Relaxed structures: R-3c Ga2O3(0001) on P-3m1 SrMg2As2(0001)

3 cells of Ga2O3(0001) on 4 of SrMg2As2(0001), with [01-10] along [11-20]; the film is strained by +2.0% and +2.0% in the plane and −1.2% along its normal. The learned potential PET-MAD placed the film on the substrate, for up to three pairs of terminations. DFT then relaxed up to 6 Å on each side of the interface, with the rest of the substrate held and the rest of the film rigid, and the same atoms of each slab alone.

The interface (24 As, 48 Ga, 24 Mg, 72 O and 12 Sr atoms), relaxed in r2SCAN+rVV10:
180
Lattice="8.804 0 0 -4.402 7.6245 0 0 0 51.2" pbc="T T F"
Mg 2.197 1.274 6.744
Mg 6.599 1.274 6.744
Mg -0.004 5.087 6.744
Mg 4.398 5.087 6.744
As -0.003 2.544 7.33
As 4.399 2.544 7.33
As -2.204 6.356 7.33
As 2.198 6.356 7.33
Sr 0.001 0.004 9.341
Sr 4.403 0.004 9.341
Sr -2.2 3.816 9.341
Sr 2.202 3.816 9.341
As 2.201 1.271 11.26
As 6.603 1.271 11.26
As 0 5.083 11.26
As 4.402 5.083 11.26
Mg 0 2.542 12.066
Mg 4.402 2.542 12.066
Mg -2.201 6.354 12.066
Mg 2.201 6.354 12.066
Mg 2.201 1.271 13.965
Mg 6.603 1.271 13.965
Mg 0 5.083 13.965
Mg 4.402 5.083 13.965
As 0 2.542 14.771
As 4.402 2.542 14.771
As -2.201 6.354 14.771
As 2.201 6.354 14.771
Sr 0 0 16.71
Sr 4.402 0 16.71
Sr -2.201 3.812 16.71
Sr 2.201 3.812 16.71
As 2.201 1.271 18.648
As 6.603 1.271 18.648
As 0 5.083 18.648
As 4.402 5.083 18.648
Mg 0 2.542 19.455
Mg 4.402 2.542 19.455
Mg -2.201 6.354 19.455
Mg 2.201 6.354 19.455
Mg 2.201 1.271 21.353
Mg 6.603 1.271 21.353
Mg 0 5.083 21.353
Mg 4.402 5.083 21.353
As -0.021 2.54 22.156
As 4.409 2.561 22.156
As -2.189 6.337 22.156
As 2.2 6.354 22.177
Sr 4.367 0.088 24.051
Sr 2.143 3.735 24.058
Sr -4.308 7.609 24.054
Sr -2.2 3.81 24.215
As 6.878 1.228 25.981
As 2.195 1.266 26.046
As 4.23 4.87 25.978
As -0.105 5.345 25.98
Mg 2.202 6.353 26.906
Mg 4.658 1.258 27.376
Mg 0.973 3.409 27.385
Mg -3.436 6.765 27.381
Ga 7.852 1.32 28.189
Ga 3.827 3.977 28.187
Ga -0.667 6.134 28.191
O 2.125 4.676 28.719
O 3.695 7.122 28.722
O 0.79 7.258 28.723
O 0.65 2.171 28.924
O 3.763 2.163 28.92
O -2.205 7.096 28.923
O 6.39 2.104 29.042
O -0.612 4.473 29.04
O 5.238 4.849 29.04
Ga 2.204 1.269 29.658
Ga -2.198 3.809 29.827
Ga 2.204 6.35 29.775
Ga 5.138 1.334 30.302
Ga 0.677 3.773 30.306
Ga -3.606 6.317 30.304
O 6.589 0.26 31.099
O 0.868 0.463 31.08
O 3.569 0.514 31.081
O 2.175 2.827 31.082
O 0.883 5.567 31.098
O 3.541 5.596 31.098
O -0.864 3.015 31.208
O 5.252 3.049 31.205
O -2.178 5.361 31.205
Ga 8.079 1.241 31.91
Ga 3.648 3.815 31.91
Ga -0.712 6.368 31.91
Ga 2.203 1.266 32.517
Ga 2.204 6.349 32.544
Ga -2.197 3.808 32.593
O 0.613 2.026 33.322
O 6.739 2.023 33.348
O 3.655 2.264 33.322
O 2.335 4.578 33.311
O 4.995 4.586 33.349
O -0.718 4.815 33.348
O -2.059 7.134 33.322
O 0.605 7.122 33.312
O 3.671 7.348 33.313
Ga 5.139 1.267 34.119
Ga 0.737 3.808 34.119
Ga -3.665 6.35 34.119
Ga -0.73 1.267 34.728
Ga 3.672 3.809 34.728
Ga -0.73 6.35 34.728
O 0.736 0.267 35.528
O 3.804 0.496 35.527
O 6.475 0.496 35.528
O 5.138 2.808 35.528
O -0.598 3.037 35.527
O 2.073 3.038 35.528
O 0.736 5.35 35.528
O -2.329 5.579 35.528
O 3.804 5.579 35.527
Ga 2.203 1.266 36.327
Ga -2.199 3.808 36.327
Ga 2.203 6.349 36.327
Ga 5.138 1.266 36.938
Ga 0.737 3.808 36.938
Ga -3.665 6.349 36.938
O 0.868 2.037 37.737
O 3.538 2.038 37.738
O 6.607 2.267 37.736
O -0.864 4.579 37.738
O 5.269 4.578 37.737
O 2.205 4.808 37.736
O 0.867 7.12 37.737
O 3.538 7.121 37.738
O -2.197 7.349 37.736
Ga -0.73 1.267 38.537
Ga 3.672 3.808 38.537
Ga -0.73 6.35 38.537
Ga 2.205 1.267 39.146
Ga -2.197 3.809 39.146
Ga 2.205 6.35 39.146
O 3.671 0.267 39.946
O 0.606 0.496 39.946
O 6.739 0.496 39.945
O -0.731 2.808 39.946
O 2.337 3.037 39.945
O 5.007 3.038 39.946
O 3.671 5.35 39.946
O -2.066 5.579 39.945
O 0.605 5.579 39.946
Ga 5.137 1.266 40.756
Ga 0.735 3.808 40.756
Ga -3.667 6.349 40.756
Ga -0.73 1.266 41.328
Ga 3.672 3.807 41.328
Ga -0.73 6.349 41.328
O 3.78 2.05 42.17
O 6.5 2.053 42.171
O 0.739 2.238 42.171
O -0.622 4.591 42.17
O 2.098 4.594 42.171
O 5.141 4.78 42.171
O -2.304 7.136 42.171
O 3.78 7.133 42.17
O 0.739 7.321 42.171
Ga 2.206 1.266 43.155
Ga -2.196 3.807 43.155
Ga 2.206 6.349 43.155
Ga 5.141 1.266 43.522
Ga 0.739 3.807 43.522
Ga -3.663 6.349 43.522
O 6.562 0.321 44.37
O 0.846 0.428 44.369
O 3.612 0.508 44.37
O 2.16 2.862 44.37
O -0.79 3.05 44.37
O 5.248 2.969 44.369
O -2.242 5.404 44.37
O 0.846 5.511 44.369
O 3.612 5.591 44.37
Ga -0.729 1.267 44.46
Ga 3.673 3.808 44.46
Ga -0.729 6.35 44.46

The strained slab of R-3c Ga2O3(0001) alone (48 Ga and 72 O atoms), relaxed in r2SCAN+rVV10:
120
Lattice="8.804 0 0 -4.402 7.6245 0 0 0 28.8" pbc="T T F"
Ga -0.728 1.264 6.626
Ga 3.674 3.805 6.626
Ga -0.728 6.347 6.626
O 3.735 2.021 6.672
O 6.501 2.103 6.672
O 0.787 2.208 6.672
O -0.667 4.563 6.672
O 2.098 4.645 6.672
O 5.189 4.75 6.672
O 3.735 7.104 6.672
O -2.304 7.186 6.671
O 0.787 7.291 6.672
Ga 2.207 1.264 7.512
Ga -2.195 3.805 7.512
Ga 2.207 6.346 7.512
Ga 5.142 1.264 7.879
Ga 0.739 3.805 7.879
Ga -3.663 6.347 7.879
O 6.61 0.294 8.865
O 0.844 0.479 8.865
O 3.568 0.477 8.865
O 2.207 2.836 8.865
O -0.835 3.019 8.865
O 5.247 3.02 8.865
O -2.194 5.377 8.865
O 0.844 5.562 8.865
O 3.568 5.56 8.866
Ga -0.728 1.264 9.72
Ga 3.674 3.805 9.719
Ga -0.728 6.347 9.719
Ga 2.207 1.264 10.276
Ga -2.196 3.806 10.276
Ga 2.206 6.347 10.276
O 0.613 2.03 11.091
O 6.742 2.043 11.092
O 3.666 2.262 11.091
O 2.34 4.584 11.091
O 5.015 4.571 11.091
O -0.736 4.803 11.091
O -2.062 7.126 11.092
O 0.613 7.112 11.091
O 3.666 7.344 11.091
Ga 5.141 1.264 11.884
Ga 0.739 3.806 11.884
Ga -3.663 6.347 11.884
Ga -0.728 1.265 12.493
Ga 3.674 3.806 12.493
Ga -0.728 6.348 12.493
O 0.738 0.265 13.293
O 3.806 0.494 13.292
O 6.477 0.494 13.293
O 5.14 2.806 13.293
O -0.596 3.035 13.292
O 2.075 3.035 13.293
O 0.738 5.347 13.293
O -2.327 5.577 13.293
O 3.806 5.577 13.292
Ga 2.205 1.264 14.092
Ga -2.197 3.805 14.092
Ga 2.205 6.347 14.092
Ga 5.141 1.264 14.703
Ga 0.738 3.806 14.703
Ga -3.663 6.347 14.703
O 0.87 2.034 15.502
O 3.54 2.036 15.503
O 6.609 2.264 15.502
O -0.862 4.577 15.503
O 5.271 4.576 15.502
O 2.207 4.806 15.502
O 0.87 7.117 15.502
O 3.54 7.119 15.503
O -2.196 7.347 15.502
Ga -0.728 1.264 16.302
Ga 3.674 3.806 16.302
Ga -0.728 6.347 16.302
Ga 2.207 1.265 16.911
Ga -2.195 3.806 16.911
Ga 2.207 6.348 16.911
O 3.673 0.265 17.711
O 0.608 0.494 17.711
O 6.74 0.494 17.71
O -0.729 2.806 17.711
O 2.338 3.035 17.71
O 5.009 3.035 17.711
O 3.673 5.347 17.711
O -2.064 5.577 17.71
O 0.607 5.577 17.711
Ga 5.139 1.264 18.521
Ga 0.737 3.805 18.521
Ga -3.665 6.347 18.521
Ga -0.728 1.263 19.093
Ga 3.674 3.805 19.093
Ga -0.728 6.346 19.093
O 3.782 2.048 19.936
O 6.502 2.05 19.936
O 0.741 2.236 19.936
O -0.621 4.589 19.936
O 2.1 4.592 19.936
O 5.143 4.777 19.936
O -2.302 7.133 19.936
O 3.782 7.131 19.936
O 0.741 7.319 19.936
Ga 2.208 1.264 20.921
Ga -2.194 3.805 20.921
Ga 2.208 6.347 20.921
Ga 5.143 1.263 21.287
Ga 0.741 3.805 21.287
Ga -3.661 6.346 21.287
O 6.564 0.319 22.135
O 0.848 0.425 22.134
O 3.614 0.506 22.135
O 2.162 2.86 22.135
O -0.788 3.048 22.135
O 5.25 2.967 22.134
O -2.24 5.402 22.135
O 0.848 5.508 22.134
O 3.614 5.589 22.135
Ga -0.727 1.264 22.225
Ga 3.675 3.806 22.225
Ga -0.727 6.347 22.225
